Relaxed surfaces of ZrTiAs2 (P4/mmm)

Miller indices refer to the conventional cell with roughly a = 3.8 Å, c = 5.3 Å. A slab's termination, or an adsorbate's site, needn't be the most stable one. Unless it was free, the lattice is the bulk crystal's, which may come from another functional.

A (001) slab (8 As, 4 Ti and 4 Zr atoms), relaxed in r2SCAN with the first 8 atoms held:
16
Lattice="3.7824 0 0 0 7.5833 0 0 0 23.0434" pbc="T T F"
As 0 0 6.115
As 0 3.792 6.115
Ti 1.891 1.896 6.458
Ti 1.891 5.687 6.458
Zr 0 0 8.931
As 1.891 1.896 8.931
Zr 0 3.792 8.931
As 1.891 5.687 8.931
As 0 0 11.574
Ti 1.891 1.896 11.616
As 0 3.792 11.574
Ti 1.891 5.687 11.616
Zr 0 0 14.098
Zr 0 3.792 14.098
As 1.891 1.896 14.464
As 1.891 5.687 14.464

A (001) slab (8 As, 4 Ti and 4 Zr atoms), relaxed in r2SCAN with the first 8 atoms held:
16
Lattice="3.7824 0 0 0 7.5833 0 0 0 23.0434" pbc="T T F"
As 1.891 1.896 6.06
As 1.891 5.687 6.06
Zr 0 0 6.409
Zr 0 3.792 6.409
As 0 0 8.931
Ti 1.891 1.896 8.931
As 0 3.792 8.931
Ti 1.891 5.687 8.931
As 1.891 1.896 11.511
As 1.891 5.687 11.511
Zr 0 0 11.674
Zr 0 3.792 11.674
Ti 1.891 1.896 14.017
Ti 1.891 5.687 14.017
As 0 0 14.428
As 0 3.792 14.428

A (001) slab with F added as an adsorbate (16 As, 1 F, 8 Ti and 8 Zr atoms), relaxed in r2SCAN with the first 16 atoms held:
33
Lattice="7.5649 0 0 0 7.5833 0 0 0 23.0434" pbc="T T F"
As 0 0 6.115
As 3.782 0 6.115
As 0 3.792 6.115
As 3.782 3.792 6.115
Ti 1.891 1.896 6.458
Ti 5.674 1.896 6.458
Ti 1.891 5.687 6.458
Ti 5.674 5.687 6.458
Zr 0 0 8.931
Zr 3.782 0 8.931
As 1.891 1.896 8.931
As 5.674 1.896 8.931
Zr 0 3.792 8.931
Zr 3.782 3.792 8.931
As 1.891 5.687 8.931
As 5.674 5.687 8.931
As 3.781 0 11.541
Ti 1.821 1.924 11.557
Ti 5.741 1.923 11.557
As 3.782 3.79 11.564
Ti 1.822 5.659 11.557
Ti 5.74 5.659 11.557
As 7.563 7.582 11.566
As 7.564 3.793 11.668
Zr 3.779 7.582 14.04
Zr 3.78 3.791 14.083
Zr 7.562 7.582 14.093
As 1.906 1.877 14.372
As 5.653 1.877 14.372
As 1.906 5.704 14.372
As 5.653 5.704 14.372
Zr 7.562 3.791 14.532
F 7.564 3.792 16.446

A (001) slab (16 As, 8 Ti and 8 Zr atoms), relaxed in r2SCAN with the first 16 atoms held:
32
Lattice="7.5649 0 0 0 7.5833 0 0 0 23.0434" pbc="T T F"
As 0 0 6.115
As 3.782 0 6.115
As 0 3.792 6.115
As 3.782 3.792 6.115
Ti 1.891 1.896 6.458
Ti 5.674 1.896 6.458
Ti 1.891 5.687 6.458
Ti 5.674 5.687 6.458
Zr 0 0 8.931
Zr 3.782 0 8.931
As 1.891 1.896 8.931
As 5.674 1.896 8.931
Zr 0 3.792 8.931
Zr 3.782 3.792 8.931
As 1.891 5.687 8.931
As 5.674 5.687 8.931
As 3.778 0 11.574
Ti 1.889 1.894 11.606
Ti 5.668 1.896 11.607
As 3.778 3.79 11.576
As 7.562 3.793 11.576
Ti 1.889 5.688 11.606
Ti 5.668 5.686 11.607
As 7.561 7.582 11.577
Zr 3.776 3.791 14.103
Zr 7.559 3.791 14.102
Zr 3.776 7.582 14.101
Zr 7.559 7.582 14.103
As 1.885 1.895 14.463
As 5.667 1.895 14.463
As 1.885 5.686 14.463
As 5.667 5.687 14.463
